Relaxed point defects in Hf2ZrN2 (R-3m)

Each is one defect in a periodic cell, named by the atoms that it adds and removes. Nearby atoms may have rearranged, and its site needn't be the most stable one. Unless it was free, the lattice is the bulk crystal's, which may come from another functional.

One interstitial N atom (Hf26N27Zr13), relaxed in r2SCAN with the lattice free:
66
Lattice="-4.8333 -4.6508 7.8231 -6.4444 1.8603 -7.8231 1.6111 -6.5111 -7.8231" pbc="T T T"
N -6.442 -5.581 -11.74
Hf -4.866 -4.672 -10.456
N -3.217 -5.582 -9.153
N -6.442 -5.581 -9.062
N -4.83 -2.786 -9.147
Zr -8.058 -6.513 -7.807
Zr -4.827 -6.516 -7.807
Zr -1.612 -6.508 -7.85
Zr -6.44 -3.716 -7.807
Zr -3.228 -3.723 -7.834
Zr -4.837 -0.924 -7.824
N 0.003 -7.442 -6.595
N -9.662 -7.44 -6.504
N -6.439 -7.441 -6.481
N -3.222 -7.442 -6.504
N -8.053 -4.654 -6.481
N -4.833 -4.649 -6.481
N -1.612 -4.648 -6.51
N -6.441 -1.863 -6.504
N -3.22 -1.863 -6.495
N -4.826 0.931 -6.51
Hf -8.065 -8.382 -5.19
Hf -4.826 -8.382 -5.181
Hf -1.572 -8.351 -5.201
Hf -9.674 -5.581 -5.181
Hf -6.442 -5.581 -5.171
Hf -3.205 -5.588 -5.19
Hf 0.003 -5.623 -5.201
Hf -8.055 -2.775 -5.19
Hf -4.824 -2.782 -5.181
Hf -1.601 -2.796 -5.195
Hf -6.478 0.02 -5.201
Hf -3.227 -0.004 -5.195
Hf -6.446 -9.292 -2.653
Hf -9.653 -3.722 -2.653
Hf -3.226 -3.73 -2.653
Hf -1.608 -0.931 -2.663
Hf -3.207 -9.292 -2.644
Hf -8.053 -6.52 -2.639
Hf -4.823 -6.508 -2.639
Hf -1.572 -6.532 -2.633
Hf -6.449 -3.716 -2.639
Hf 0.005 -3.737 -2.644
Hf -8.053 -0.889 -2.633
Hf -4.845 -0.924 -2.644
N -4.833 -10.233 -1.353
N -3.217 -1.863 -1.353
N 0.004 -1.858 -1.353
N -6.44 -7.443 -1.339
N -3.224 -7.443 -1.324
N -8.055 -4.652 -1.339
N -4.83 -4.65 -1.339
N -1.609 -4.649 -1.33
N -9.665 -1.863 -1.33
N -6.438 -1.864 -1.324
Zr -4.833 -8.381 0
Zr -6.442 -5.581 -0.005
Zr -3.213 -5.588 -0.01
Zr -8.05 -2.782 -0.01
Zr -4.822 -2.789 0
Zr -1.61 -2.796 -0.027
N -4.829 -6.511 1.328
N -6.443 -3.72 1.328
N -3.22 -3.726 1.313
Hf -4.83 -4.643 2.628
Zr -4.825 -4.65 7.796
